Relaxed crystal structures

Sc2B (R-3m), relaxed in r2SCAN:
{"group": "R-3m", "cell": {"a": 3.2, "c": 35.055}, "sites": [["Sc", "6c", 0, 0, 0.0491], ["Sc", "6c", 0, 0, 0.2044], ["B", "6c", 0, 0, 0.3328]]}

Lu2B (P-3m1), relaxed in r2SCAN:
{"group": "P-3m1", "cell": {"a": 3.304, "c": 12.405}, "sites": [["Lu", "2c", 0, 0, 0.1468], ["Lu", "2d", "1/3", "2/3", 0.3869], ["B", "2d", "1/3", "2/3", 0.0014]]}

Sc2B (R-3m), relaxed in PBEsol:
{"group": "R-3m", "cell": {"a": 3.323, "c": 17.247}, "sites": [["Sc", "6c", 0, 0, 0.2507], ["B", "3a", 0, 0, 0]]}

Th2B (R-3m), relaxed in r2SCAN:
{"group": "R-3m", "cell": {"a": 3.778, "c": 19.282}, "sites": [["Th", "6c", 0, 0, 0.2565], ["B", "3a", 0, 0, 0]]}

Ti2B (Cmcm), relaxed in r2SCAN:
{"group": "Cmcm", "cell": {"a": 3.218, "b": 15.917, "c": 3.042}, "sites": [["Ti", "4c", 0, 0.0776, 0.25], ["Ti", "4c", 0, 0.3058, 0.25], ["B", "4c", 0, 0.4703, 0.25]]}

Zr2B (P-3m1), relaxed in PBEsol:
{"group": "P-3m1", "cell": {"a": 3.164, "c": 11.373}, "sites": [["Zr", "2c", 0, 0, 0.1507], ["Zr", "2d", "1/3", "2/3", 0.3898], ["B", "2d", "1/3", "2/3", -0.0005]]}
